Relaxed crystal structures

OsTe2 (Pnnm), relaxed in rev-vdW-DF2:
{"group": "Pnnm", "cell": {"a": 5.322, "b": 6.455, "c": 4.084}, "sites": [["Os", "2a", 0, 0, 0], ["Te", "4g", 0.2237, 0.3658, 0]]}

MoTe2 (P63/mmc), relaxed in r2SCAN+rVV10:
{"group": "P6_3/mmc", "cell": {"a": 3.546, "c": 14.212}, "sites": [["Mo", "2c", "1/3", "2/3", 0.25], ["Te", "4f", "1/3", "2/3", 0.6237]]}

WTe2 (P21/m), relaxed in r2SCAN+rVV10:
{"group": "P2_1/m", "cell": {"a": 6.277, "b": 3.503, "c": 14.447, "beta": 90.37}, "sites": [["W", "2e", 0.1777, 0.25, 0.0074], ["W", "2e", 0.3226, 0.75, 0.5074], ["Te", "2e", 0.5755, 0.25, 0.1009], ["Te", "2e", 0.0819, 0.75, 0.144], ["Te", "2e", 0.5778, 0.75, 0.356], ["Te", "2e", 0.0723, 0.25, 0.3991]]}
